Relaxed structures from a DFT study of the gas-phase ligand exchange CuI + Al(CH3)3 → Cu(CH3) + Al(CH3)2I

They can include metastable forms and fragments. Learned potentials proposed many of the starting structures.

An intermediate (1 Al, 3 C, 1 Cu, 9 H and 1 I atoms, singlet), relaxed in ωB97X-D3(BJ):
15
pbc="F F F"
Cu -1.683 -1.541 -0.424
I -0.465 -2.788 1.284
Al 0.172 -0.24 0.28
C -1.377 0.262 -1.256
H -2.356 0.73 -1.055
H -0.667 1.11 -1.176
H -1.324 -0.019 -2.321
C -0.131 0.97 1.777
H 0.543 0.734 2.618
H -1.163 0.899 2.157
H 0.05 2.022 1.497
C 1.839 -0.494 -0.696
H 1.738 -1.259 -1.484
H 2.646 -0.826 -0.022
H 2.178 0.439 -1.179

An intermediate (1 Al, 3 C, 1 Cu, 9 H and 1 I atoms, singlet), relaxed in ωB97X-D3(BJ):
15
pbc="F F F"
Cu -1.975 -0.779 -0.543
I -0.36 -2.346 -1.678
Al 0.265 -0.169 -0.124
C 2.188 0.072 0.035
H 2.435 0.95 0.656
H 2.666 -0.806 0.5
H 2.659 0.221 -0.951
C -0.827 -0.675 1.506
H -0.394 -1.574 1.973
H -0.743 0.163 2.221
H -1.929 -0.887 1.486
C -0.846 1.205 -1.114
H -1.95 1.11 -1.297
H -0.426 1.363 -2.12
H -0.764 2.151 -0.55
